Relaxed structures from a DFT study of the perfect 60° dislocation in BP (F-43m)

They can include metastable forms and reference structures, such as a clean host or a free molecule. Learned potentials proposed many of the starting structures, and made any amorphous part.

A clean dipole's atoms and cell (144 B and 144 P atoms, net moment 2 μB), relaxed in r2SCAN with forces of up to 0.19 eV/Å left:
288
Lattice="15.2108 -15.7184 -0.7367 18.5067 15.7184 1.0276 0 0 6.4152" pbc="T T T"
P 15.426 -14.732 0.111
P 17.623 -12.148 0.219
B 13.959 -11.392 0.233
P 13.824 -1.659 0.209
P 19.31 -1.659 0.225
P 24.903 -1.295 0.242
B 10.252 -1.108 0.225
B 15.61 -0.985 0.19
B 21.107 -0.964 0.217
P 12.107 -11.991 0.26
B 19.583 -11.557 0.284
P 19.659 -9.576 0.343
P 14.03 -9.454 0.28
B 10.35 -8.786 0.339
B 15.895 -8.837 0.283
P 15.893 -6.885 0.296
B 17.755 -6.258 0.319
B 12.19 -6.229 0.312
P 12.144 -4.293 0.296
P 17.673 -4.29 0.287
B 13.954 -3.621 0.266
B 19.515 -3.635 0.313
P 10.351 -6.859 0.356
P 21.576 -6.937 0.439
P 23.392 -4.157 0.433
B 8.502 -3.679 0.391
P 8.491 -1.728 0.377
B 21.588 -8.973 0.477
B 6.69 -6.274 0.463
B 23.466 -6.197 0.513
P 6.71 -4.357 0.49
B 25.333 -3.353 0.499
B 5.094 -1.145 0.607
P 3.288 -1.749 0.667
P 5.601 0.713 0.765
B 2.117 1.616 0.84
P 31.619 -1.607 1.041
B 28.409 -0.64 1.091
B 30.475 1.805 1.212
P 28.665 1.218 1.276
P 8.334 3.211 1.417
B 27.001 4.389 1.393
P 10.215 6.139 1.399
P 27.017 6.303 1.422
P 12.101 8.93 1.429
B 25.23 1.795 1.514
P 25.2 3.725 1.489
B 10.272 4.098 1.479
B 12.111 6.897 1.469
B 23.353 6.888 1.53
P 23.357 8.817 1.547
P 14.186 3.622 1.592
P 19.758 3.624 1.631
B 16.03 4.285 1.615
B 21.567 4.3 1.594
P 21.52 6.242 1.578
P 15.949 6.254 1.581
B 17.811 6.891 1.6
P 17.814 8.847 1.61
B 19.681 9.474 1.609
B 14.032 9.557 1.558
P 14.112 11.545 1.611
B 21.619 12.038 1.624
B 14.604 -14.035 1.736
P 12.594 0.95 1.692
P 18.106 0.984 1.713
B 8.698 1.056 1.703
P 23.49 1.092 1.659
B 14.394 1.652 1.681
B 19.895 1.661 1.69
P 19.764 11.419 1.653
B 16.084 12.154 1.671
P 14.83 -12.078 1.821
B 16.726 -11.465 1.83
P 11.137 -1.716 1.849
P 16.552 -1.654 1.81
P 22.092 -1.607 1.849
B 12.895 -1.007 1.802
B 18.353 -0.99 1.805
B 23.88 -0.844 1.827
B 18.316 14.75 1.768
B 11.222 -11.338 1.885
P 16.816 -9.506 1.885
P 11.265 -9.415 1.926
B 18.714 -8.898 1.933
B 13.116 -8.803 1.895
P 13.115 -6.868 1.909
P 18.709 -6.923 1.938
B 14.958 -6.228 1.897
P 14.89 -4.275 1.876
P 20.504 -4.294 1.948
B 11.224 -3.657 1.902
B 16.717 -3.624 1.875
P 7.602 -6.89 2.044
B 20.591 -6.285 2.007
B 9.432 -6.239 1.976
P 9.412 -4.308 1.975
B 22.355 -3.571 1.989
B 7.743 -0.88 1.962
B 5.857 -3.688 2.118
P 24.44 -6.859 2.161
B 26.342 -6.096 2.247
P 26.346 -4.023 2.202
P 5.977 -1.74 2.161
B 2.495 -1.034 2.296
P 2.944 0.911 2.422
B 4.91 1.494 2.421
B 28.392 -3.476 2.475
P 5.286 3.442 2.633
P 28.784 -1.53 2.662
B 30.829 -0.885 2.669
P 31.242 1.069 2.789
B 27.824 1.863 2.912
B 7.329 3.957 2.907
P 7.345 6.04 2.865
P 27.893 3.772 2.969
B 9.243 6.807 2.956
B 26.104 6.911 3.049
P 26.088 1.121 3.079
P 11.333 3.54 3.129
B 24.293 4.332 3.116
P 13.104 6.258 3.107
P 24.273 6.264 3.118
B 22.578 1.722 3.249
P 16.991 3.624 3.235
P 22.487 3.666 3.195
B 13.19 4.272 3.165
B 18.82 4.28 3.23
P 18.752 6.238 3.206
B 14.987 6.913 3.171
B 20.597 6.885 3.189
P 20.601 8.829 3.202
P 14.985 8.892 3.174
B 16.886 9.511 3.216
B 22.454 9.464 3.167
P 22.515 11.402 3.204
P 15.423 -14.732 3.316
P 9.835 0.79 3.302
P 15.355 0.986 3.309
P 20.823 1.003 3.306
B 11.616 1.591 3.267
B 17.159 1.654 3.302
P 16.984 11.474 3.266
B 18.886 12.099 3.272
P 17.619 -12.149 3.425
B 13.959 -11.393 3.442
P 13.823 -1.659 3.416
P 19.314 -1.659 3.43
B 15.609 -0.985 3.396
B 21.112 -0.961 3.422
P 19.135 14.058 3.35
P 12.105 -11.991 3.466
B 19.577 -11.558 3.49
P 19.655 -9.579 3.548
P 14.029 -9.454 3.488
B 10.349 -8.787 3.548
B 15.895 -8.837 3.491
P 15.894 -6.885 3.504
B 17.755 -6.257 3.527
B 12.19 -6.23 3.518
P 12.144 -4.294 3.502
P 17.674 -4.289 3.494
B 13.954 -3.621 3.473
B 19.517 -3.634 3.52
P 24.914 -1.391 3.477
B 10.256 -1.103 3.467
P 21.571 -6.951 3.646
P 10.351 -6.861 3.565
P 23.385 -4.194 3.644
B 8.503 -3.672 3.589
P 8.488 -1.715 3.554
B 21.583 -8.982 3.683
B 6.69 -6.272 3.667
B 23.45 -6.214 3.721
P 6.71 -4.354 3.694
B 25.281 -3.396 3.709
B 5.103 -1.145 3.812
P 3.291 -1.745 3.867
P 5.628 0.708 4.008
B 2.108 1.615 4.044
P 31.623 -1.607 4.249
B 28.416 -0.642 4.29
B 30.474 1.804 4.423
P 28.659 1.219 4.472
P 8.37 3.294 4.622
B 27.002 4.385 4.601
P 10.226 6.159 4.606
P 27.017 6.301 4.633
P 12.104 8.938 4.637
B 25.237 1.774 4.709
P 25.203 3.713 4.705
B 10.295 4.133 4.686
B 12.116 6.908 4.676
B 23.352 6.891 4.735
P 23.488 1.086 4.847
P 14.183 3.621 4.801
P 19.758 3.624 4.839
B 16.029 4.285 4.823
B 21.567 4.3 4.804
P 21.52 6.242 4.786
P 15.948 6.254 4.789
B 17.811 6.891 4.808
P 17.814 8.848 4.817
P 23.357 8.818 4.752
B 19.682 9.475 4.816
B 14.035 9.56 4.767
P 14.118 11.547 4.819
B 21.622 12.04 4.831
B 14.608 -14.035 4.943
P 12.587 0.948 4.904
P 18.106 0.984 4.921
B 8.882 1.348 4.871
B 14.389 1.65 4.893
B 19.895 1.661 4.899
P 19.765 11.42 4.858
B 16.086 12.154 4.879
P 14.832 -12.078 5.029
B 16.727 -11.466 5.039
P 16.552 -1.654 5.017
B 12.9 -1.009 5.01
B 18.354 -0.99 5.012
B 23.858 -0.849 5.013
B 18.316 14.75 4.976
B 11.212 -11.357 5.094
P 16.816 -9.506 5.093
P 11.256 -9.425 5.134
B 18.715 -8.9 5.141
B 13.112 -8.809 5.102
P 13.111 -6.87 5.116
P 18.709 -6.924 5.146
B 14.956 -6.231 5.105
P 14.889 -4.276 5.083
B 11.23 -3.664 5.11
B 16.717 -3.625 5.082
P 11.15 -1.73 5.057
P 22.081 -1.611 5.061
B 20.59 -6.286 5.213
B 9.43 -6.231 5.183
P 9.412 -4.296 5.181
P 20.502 -4.296 5.156
B 22.351 -3.572 5.192
B 7.666 -1.147 5.188
P 7.601 -6.884 5.251
B 5.828 -3.736 5.328
P 24.439 -6.861 5.369
P 26.348 -4.028 5.402
P 5.911 -1.814 5.376
B 26.342 -6.099 5.459
B 2.502 -1.033 5.504
P 2.937 0.914 5.623
B 4.885 1.509 5.622
B 28.394 -3.474 5.677
P 5.284 3.447 5.836
P 28.785 -1.524 5.871
B 30.831 -0.883 5.873
P 31.246 1.07 5.997
B 27.803 1.812 6.125
B 7.325 3.951 6.129
P 7.343 6.038 6.077
P 27.873 3.748 6.178
B 9.242 6.805 6.167
P 26.034 1.1 6.311
P 11.331 3.538 6.341
B 24.292 4.343 6.32
P 13.103 6.258 6.315
P 24.271 6.271 6.323
B 26.103 6.917 6.256
P 16.991 3.623 6.442
P 22.491 3.663 6.403
B 13.189 4.27 6.375
B 18.819 4.279 6.437
P 18.751 6.236 6.413
B 14.987 6.913 6.379
B 20.593 6.882 6.397
P 20.596 8.822 6.409
P 14.985 8.892 6.381
B 22.445 9.449 6.375
B 16.887 9.511 6.424
P 22.497 11.378 6.413
P 9.798 0.784 6.521
P 15.357 0.986 6.516
P 20.827 1.002 6.514
B 11.594 1.585 6.482
B 17.16 1.654 6.508
B 22.589 1.713 6.456
P 16.985 11.474 6.474
B 18.889 12.1 6.48
P 19.139 14.059 6.558

A clean dipole's atoms and cell (144 B and 144 P atoms, net moment 1 μB), relaxed in r2SCAN:
288
Lattice="15.1871 -15.8006 -0.8226 18.2975 15.8006 0.3194 0 0 6.4152" pbc="T T T"
P 14.27 -1.655 -0.218
B 16.088 -0.983 -0.2
B 14.51 -3.623 -0.055
P 19.782 -1.651 -0.095
P 21.647 1.049 -0.115
P 16.01 -14.824 -0.006
P 18.226 -12.222 0.039
P 16.482 -6.931 0.032
B 18.344 -6.287 0.026
P 12.708 -4.294 0.004
P 18.248 -4.307 -0.031
B 20.091 -3.623 -0.014
B 21.544 -0.957 -0.035
P 12.644 -12.154 0.089
B 14.517 -11.508 0.057
P 20.271 -9.619 0.073
P 14.613 -9.544 0.077
B 22.192 -8.959 0.12
B 16.484 -8.904 0.053
P 22.185 -6.913 0.089
B 12.788 -6.26 0.076
B 24.085 -6.162 0.133
P 24.078 -4.095 0.106
B 23.687 1.018 0.102
B 10.966 -8.886 0.174
P 10.979 -6.946 0.195
B 26.128 -3.444 0.2
P 26.514 -1.45 0.237
B 9.141 -3.924 0.255
B 28.473 -0.906 0.274
P 28.843 1.062 0.344
B 30.723 1.682 0.342
B 7.341 -6.363 0.388
B 25.261 1.909 0.354
P 7.367 -4.456 0.454
B 27.355 4.364 0.509
B 3.797 -3.704 0.612
P 25.504 3.799 0.569
P 27.426 6.288 0.574
P 3.982 -1.778 0.732
B 23.793 6.966 0.734
B 5.821 -1.245 0.751
B 2.741 1.613 0.824
B 22.023 4.398 0.845
P 23.799 8.872 0.795
P 6.296 0.636 0.858
B 5.016 4.172 0.889
P 21.982 6.331 0.858
B 20.175 9.541 0.937
B 8.202 0.303 0.985
P 9.028 3.458 1.031
P 10.848 6.25 1.029
B 18.341 6.925 1.017
P 12.728 8.939 1.031
P 18.338 8.885 1.003
B 14.633 9.571 1.04
P 20.255 11.484 0.98
B 16.641 12.189 1.045
B 9.448 1.508 1.102
P 14.772 3.636 1.147
P 20.285 3.658 1.089
B 10.916 4.244 1.077
B 16.599 4.297 1.13
P 16.506 6.269 1.064
B 12.732 6.94 1.054
P 14.732 11.546 1.051
P 16.892 14.156 1.088
B 18.781 14.813 1.081
P 13.209 0.99 1.23
P 11.456 -1.688 1.297
B 13.294 -0.99 1.335
B 15.017 1.658 1.255
P 17.047 -1.65 1.443
P 18.789 1.004 1.359
B 20.634 1.705 1.395
B 17.281 -3.63 1.549
B 18.851 -0.976 1.471
B 15.158 -14.144 1.607
B 17.318 -11.542 1.645
P 19.311 -6.945 1.644
B 15.546 -6.264 1.631
P 15.454 -4.291 1.564
P 21.11 -4.265 1.622
B 11.782 -3.637 1.598
P 22.486 -1.606 1.602
P 15.405 -12.179 1.65
B 11.782 -11.472 1.713
P 17.414 -9.568 1.657
B 13.707 -8.877 1.69
B 19.32 -8.943 1.667
P 13.709 -6.917 1.675
B 21.196 -6.267 1.671
B 23.017 -3.519 1.675
P 24 -0.089 1.703
P 11.866 -9.53 1.754
P 25.047 -6.85 1.758
B 10.072 -6.323 1.828
P 10.032 -4.358 1.826
P 27.044 -4.172 1.81
B 29.019 -3.57 1.836
B 25.843 -0.597 1.842
P 29.316 -1.602 1.872
B 31.23 -0.963 1.878
P 31.563 1.002 1.934
P 8.254 -6.963 1.951
P 26.217 1.31 1.957
B 28.063 1.804 1.962
B 6.503 -3.831 2.111
P 28.236 3.722 2.08
P 4.659 -4.372 2.181
B 24.663 4.46 2.224
B 26.536 6.93 2.213
P 6.644 -1.954 2.338
P 24.696 6.355 2.298
B 3.198 -1.042 2.351
P 3.591 0.917 2.422
P 22.893 3.807 2.408
B 22.905 9.51 2.434
B 5.56 1.466 2.46
P 5.946 3.455 2.5
B 21.071 6.957 2.493
P 21.072 8.889 2.516
P 8.533 -0.829 2.591
B 7.99 4.083 2.598
P 7.967 6.15 2.569
P 19.265 6.269 2.614
B 9.865 6.903 2.611
P 15.562 8.906 2.642
B 11.779 9.617 2.627
B 17.431 9.551 2.617
P 17.527 11.517 2.637
B 19.396 12.169 2.605
P 11.948 3.623 2.711
P 17.55 3.633 2.75
B 13.797 4.307 2.728
B 19.347 4.305 2.684
P 13.703 6.285 2.671
B 15.565 6.933 2.663
P 19.619 14.132 2.673
B 10.512 -1.004 2.819
P 10.491 1.007 2.751
B 12.274 1.659 2.797
P 15.981 0.993 2.897
B 17.803 1.665 2.911
P 14.27 -1.655 2.989
B 16.088 -0.983 3.008
P 19.782 -1.651 3.113
P 21.647 1.049 3.093
P 16.01 -14.824 3.202
P 18.226 -12.222 3.246
P 16.482 -6.931 3.24
B 18.344 -6.287 3.234
P 12.709 -4.294 3.211
P 18.248 -4.307 3.176
B 14.51 -3.623 3.153
B 20.091 -3.623 3.193
B 21.544 -0.957 3.173
P 12.644 -12.154 3.296
B 14.517 -11.508 3.265
P 20.271 -9.619 3.28
P 14.613 -9.544 3.284
B 22.192 -8.959 3.328
B 16.484 -8.904 3.261
P 22.185 -6.913 3.297
B 12.788 -6.26 3.284
B 24.085 -6.162 3.34
P 24.078 -4.095 3.314
B 23.687 1.018 3.31
B 10.966 -8.886 3.382
P 10.979 -6.946 3.402
B 26.128 -3.444 3.408
P 26.514 -1.45 3.444
B 9.141 -3.924 3.462
B 28.473 -0.906 3.481
B 30.723 1.682 3.549
B 7.341 -6.363 3.596
P 28.843 1.062 3.552
B 25.261 1.909 3.562
P 7.367 -4.456 3.662
B 27.355 4.364 3.717
B 3.797 -3.704 3.82
P 25.504 3.799 3.777
P 27.426 6.288 3.782
P 3.982 -1.778 3.939
B 23.793 6.966 3.941
B 5.821 -1.245 3.959
B 2.741 1.613 4.031
P 23.799 8.872 4.002
P 6.296 0.636 4.066
B 5.016 4.172 4.097
B 22.023 4.399 4.052
P 21.982 6.331 4.065
B 20.175 9.541 4.144
B 8.202 0.303 4.193
P 9.028 3.458 4.239
P 10.848 6.25 4.237
B 18.341 6.925 4.224
P 12.728 8.939 4.239
P 18.338 8.885 4.21
B 14.633 9.571 4.247
P 20.255 11.484 4.188
B 9.448 1.508 4.31
P 20.285 3.658 4.297
B 10.916 4.244 4.284
B 16.599 4.297 4.337
P 16.506 6.269 4.271
B 12.732 6.94 4.262
P 14.732 11.546 4.258
B 16.641 12.189 4.252
P 16.892 14.156 4.296
B 18.781 14.813 4.288
P 13.209 0.99 4.438
P 14.772 3.636 4.355
P 11.456 -1.688 4.505
B 13.294 -0.99 4.543
B 15.017 1.658 4.462
P 18.789 1.004 4.567
B 20.634 1.705 4.602
P 17.047 -1.65 4.651
B 18.851 -0.976 4.679
B 15.158 -14.144 4.814
B 15.546 -6.264 4.839
P 15.454 -4.291 4.772
P 21.11 -4.265 4.829
B 11.782 -3.636 4.806
B 17.281 -3.63 4.757
P 22.486 -1.606 4.81
P 15.405 -12.179 4.858
B 11.782 -11.472 4.92
B 17.318 -11.542 4.853
P 17.414 -9.568 4.864
B 13.707 -8.877 4.898
B 19.32 -8.943 4.875
P 13.709 -6.917 4.882
P 19.311 -6.945 4.851
B 21.196 -6.267 4.879
B 23.017 -3.519 4.883
P 24 -0.089 4.91
P 11.866 -9.53 4.962
P 25.047 -6.85 4.966
B 10.072 -6.323 5.036
P 10.032 -4.357 5.033
P 27.044 -4.172 5.017
B 29.019 -3.57 5.043
B 25.843 -0.597 5.049
P 29.316 -1.602 5.08
B 31.23 -0.963 5.086
P 31.563 1.002 5.141
P 8.254 -6.963 5.159
P 26.217 1.31 5.164
B 28.063 1.804 5.17
B 6.503 -3.831 5.319
P 28.236 3.722 5.287
P 4.659 -4.372 5.389
B 24.663 4.46 5.432
B 26.536 6.93 5.42
P 6.644 -1.954 5.545
P 24.696 6.355 5.505
B 3.198 -1.042 5.558
P 3.591 0.917 5.63
P 22.893 3.807 5.616
B 22.905 9.51 5.641
B 5.56 1.466 5.667
P 5.946 3.455 5.708
B 21.07 6.957 5.7
P 21.072 8.889 5.723
P 8.533 -0.829 5.799
B 7.99 4.083 5.805
P 7.967 6.15 5.777
P 19.265 6.269 5.822
B 9.865 6.903 5.819
P 15.562 8.906 5.85
B 11.779 9.617 5.834
B 17.431 9.551 5.825
P 17.527 11.517 5.844
B 19.396 12.169 5.813
P 11.948 3.623 5.919
B 13.797 4.307 5.936
B 19.347 4.305 5.892
P 13.703 6.285 5.879
B 15.565 6.933 5.871
P 19.619 14.132 5.88
B 10.512 -1.004 6.026
P 10.491 1.007 5.959
B 12.274 1.659 6.005
P 17.55 3.633 5.957
P 15.981 0.993 6.105
B 17.803 1.665 6.119

A clean dipole's atoms and cell (144 B and 144 P atoms), relaxed in r2SCAN:
288
Lattice="15.2355 -15.825 -0.7615 18.137 15.825 0.5501 0 0 6.4152" pbc="T T T"
P 19.986 -0.311 -0.076
B 21.764 0.423 -0.086
B 14.721 -2.33 0.034
P 16.477 -13.527 0.11
B 18.406 -12.873 0.12
P 16.736 -5.621 0.133
B 18.579 -4.952 0.131
P 12.944 -3.031 0.093
P 18.456 -2.974 0.058
B 20.291 -2.28 0.067
B 12.87 -12.846 0.152
P 13.014 -10.883 0.201
P 18.562 -10.899 0.158
B 20.481 -10.269 0.192
B 14.868 -10.223 0.17
P 14.919 -8.257 0.181
P 20.521 -8.263 0.193
B 16.768 -7.594 0.162
B 22.414 -7.594 0.248
P 22.402 -5.557 0.212
B 13.055 -4.99 0.166
P 24.276 -2.754 0.238
P 9.118 -0.706 0.173
P 9.459 -8.235 0.348
B 11.288 -7.621 0.258
P 11.265 -5.7 0.253
B 24.295 -4.817 0.278
B 9.4 -2.583 0.265
P 5.79 -5.659 0.533
B 7.626 -5.112 0.451
P 7.639 -3.223 0.515
B 26.348 -2.14 0.455
P 32.359 -0.337 0.594
P 26.738 -0.16 0.566
B 28.723 0.392 0.61
B 4.177 -2.346 0.666
P 29.144 2.351 0.735
P 4.494 -0.387 0.809
B 6.42 0.194 0.818
B 0.901 0.334 0.81
P 6.974 2.137 0.925
B 25.755 3.268 0.876
P 25.752 5.142 0.939
B 27.584 5.685 0.859
B 23.919 8.259 1.042
P 24.026 2.585 1.102
B 9.129 2.732 1.12
P 9.078 4.792 1.092
B 22.128 5.702 1.13
P 10.958 7.571 1.125
P 22.096 7.628 1.128
P 14.814 4.942 1.243
P 20.344 4.988 1.213
B 10.979 5.535 1.158
B 16.655 5.615 1.243
P 16.607 7.589 1.219
B 12.847 8.251 1.184
B 18.453 8.254 1.204
P 18.486 10.22 1.219
P 12.874 10.26 1.189
B 14.784 10.893 1.229
B 20.336 10.882 1.191
P 20.457 12.844 1.245
P 13.122 2.266 1.293
P 18.698 2.322 1.335
B 14.955 2.965 1.309
B 20.47 3.024 1.276
P 14.911 12.872 1.272
B 16.833 13.521 1.286
P 11.708 -0.431 1.448
B 13.473 0.3 1.434
P 17.21 -0.34 1.501
B 19.002 0.353 1.487
B 17.478 -2.313 1.635
P 22.797 -0.209 1.572
P 13.716 -13.522 1.737
B 15.604 -12.856 1.725
B 15.795 -4.963 1.729
P 15.67 -2.993 1.655
P 21.316 -2.918 1.716
B 12.012 -2.39 1.688
B 24.382 0.802 1.674
P 15.764 -10.887 1.764
B 12.146 -10.207 1.823
B 17.647 -10.231 1.763
P 12.185 -8.268 1.844
P 17.698 -8.253 1.769
B 14.009 -7.598 1.791
B 19.574 -7.597 1.784
P 13.978 -5.64 1.767
P 19.546 -5.603 1.753
B 21.413 -4.914 1.786
P 10.292 -3.176 1.846
B 23.192 -2.168 1.768
P 23.364 -8.284 1.877
P 25.254 -5.516 1.917
B 10.356 -5.088 1.875
B 8.545 -7.618 1.982
P 8.539 -5.717 2.016
B 27.173 -4.875 2.022
P 27.265 -2.866 2.064
B 29.249 -2.268 2.12
B 4.912 -4.993 2.169
P 4.99 -3.059 2.237
B 6.813 -2.521 2.175
P 29.567 -0.304 2.2
B 31.503 0.342 2.21
B 25.978 0.67 2.204
P 7.153 -0.626 2.412
P 1.752 -0.343 2.403
B 3.663 0.31 2.42
P 26.538 2.54 2.429
B 28.357 3.075 2.37
P 28.447 5.01 2.433
P 4.059 2.265 2.481
B 6.062 2.867 2.525
P 6.179 4.865 2.566
B 24.846 5.746 2.58
P 24.833 7.644 2.615
B 23.11 3.173 2.737
P 23.044 5.092 2.716
B 8.112 5.489 2.661
B 10.006 8.259 2.703
P 10.214 2.148 2.793
P 11.975 4.897 2.792
B 13.841 5.594 2.828
B 19.416 5.636 2.819
P 13.8 7.587 2.801
P 19.37 7.597 2.8
B 15.671 8.247 2.821
B 21.191 8.271 2.75
P 15.705 10.226 2.831
P 21.216 10.212 2.776
B 17.583 10.882 2.833
P 15.938 2.303 2.94
P 21.405 2.378 2.888
B 12.092 2.908 2.851
B 17.744 2.986 2.922
P 17.602 4.957 2.855
P 17.715 12.852 2.878
B 19.598 13.517 2.868
B 10.706 0.214 2.97
P 14.447 -0.361 3.081
P 19.986 -0.311 3.132
B 16.236 0.331 3.069
B 21.764 0.423 3.122
B 14.721 -2.33 3.242
P 16.477 -13.527 3.317
B 18.406 -12.873 3.328
P 16.736 -5.621 3.341
B 18.579 -4.952 3.338
P 12.944 -3.031 3.3
P 18.456 -2.974 3.266
B 20.291 -2.28 3.275
B 12.87 -12.846 3.36
P 13.014 -10.883 3.408
P 18.562 -10.899 3.366
B 20.481 -10.269 3.399
B 14.868 -10.223 3.378
P 14.919 -8.257 3.388
P 20.521 -8.263 3.401
B 16.768 -7.594 3.37
P 22.402 -5.557 3.42
B 13.055 -4.99 3.373
P 24.276 -2.754 3.446
P 9.118 -0.706 3.381
B 11.288 -7.621 3.466
B 22.414 -7.594 3.455
P 11.266 -5.7 3.46
B 24.295 -4.817 3.485
B 9.399 -2.583 3.473
P 9.459 -8.235 3.555
P 5.79 -5.659 3.741
B 7.626 -5.112 3.659
P 7.639 -3.223 3.722
B 26.348 -2.14 3.662
P 32.359 -0.337 3.802
P 26.738 -0.16 3.773
B 28.723 0.392 3.818
B 4.177 -2.346 3.874
P 29.144 2.351 3.943
P 4.494 -0.387 4.017
B 6.42 0.194 4.026
B 0.901 0.334 4.018
P 6.974 2.137 4.132
B 25.755 3.268 4.084
P 25.752 5.142 4.147
B 27.584 5.685 4.067
B 23.919 8.259 4.249
P 24.026 2.585 4.309
B 9.129 2.732 4.328
P 9.078 4.792 4.299
B 22.128 5.702 4.338
P 10.958 7.571 4.333
P 22.096 7.628 4.336
P 20.344 4.988 4.42
B 10.979 5.535 4.365
P 16.607 7.589 4.427
B 12.847 8.251 4.392
B 18.453 8.254 4.411
P 18.486 10.22 4.427
P 12.874 10.26 4.396
B 14.784 10.893 4.436
B 20.336 10.882 4.399
P 13.122 2.266 4.501
P 18.698 2.322 4.543
B 14.955 2.965 4.516
B 20.47 3.024 4.483
P 14.814 4.942 4.45
B 16.655 5.615 4.451
P 20.457 12.844 4.452
P 14.911 12.872 4.479
B 16.833 13.521 4.493
B 13.473 0.3 4.642
P 11.708 -0.431 4.656
P 17.21 -0.34 4.709
B 19.002 0.353 4.695
B 17.478 -2.313 4.842
P 22.797 -0.209 4.78
P 13.716 -13.522 4.945
B 15.604 -12.856 4.932
B 15.795 -4.963 4.937
P 15.67 -2.993 4.863
P 21.316 -2.918 4.923
B 12.012 -2.39 4.896
B 24.382 0.802 4.881
P 15.764 -10.887 4.972
B 12.145 -10.207 5.031
B 17.647 -10.231 4.971
P 17.698 -8.253 4.976
B 14.009 -7.598 4.999
B 19.574 -7.597 4.992
P 13.978 -5.64 4.975
P 19.546 -5.603 4.96
B 21.413 -4.914 4.993
B 23.192 -2.168 4.975
P 12.185 -8.268 5.052
P 23.364 -8.284 5.085
P 25.254 -5.516 5.125
B 10.356 -5.088 5.083
P 10.292 -3.176 5.054
B 8.545 -7.618 5.19
P 8.539 -5.717 5.223
B 27.173 -4.875 5.229
P 27.265 -2.866 5.272
B 29.249 -2.268 5.327
B 4.912 -4.993 5.376
P 4.99 -3.059 5.444
B 6.813 -2.521 5.382
P 29.567 -0.304 5.408
B 31.503 0.342 5.418
B 25.978 0.67 5.412
P 7.153 -0.626 5.619
P 1.752 -0.343 5.611
B 3.663 0.31 5.628
P 26.538 2.54 5.636
B 28.357 3.075 5.577
P 28.447 5.01 5.64
P 4.059 2.265 5.688
B 6.062 2.867 5.732
P 6.179 4.865 5.774
B 24.846 5.746 5.787
P 24.833 7.644 5.823
B 23.11 3.173 5.944
P 23.044 5.092 5.923
B 8.112 5.489 5.869
B 10.006 8.259 5.91
P 10.214 2.148 6.001
P 11.975 4.897 5.999
B 13.841 5.594 6.036
B 19.416 5.636 6.027
P 13.8 7.587 6.009
P 19.37 7.597 6.008
B 15.671 8.247 6.028
B 21.191 8.271 5.958
P 15.705 10.226 6.038
P 21.216 10.212 5.983
B 17.583 10.882 6.041
P 15.938 2.303 6.148
P 21.405 2.378 6.096
B 12.092 2.908 6.059
B 17.744 2.986 6.129
P 17.602 4.957 6.062
P 17.715 12.852 6.085
B 19.598 13.517 6.076
B 10.706 0.214 6.177
P 14.447 -0.361 6.289
B 16.236 0.331 6.277
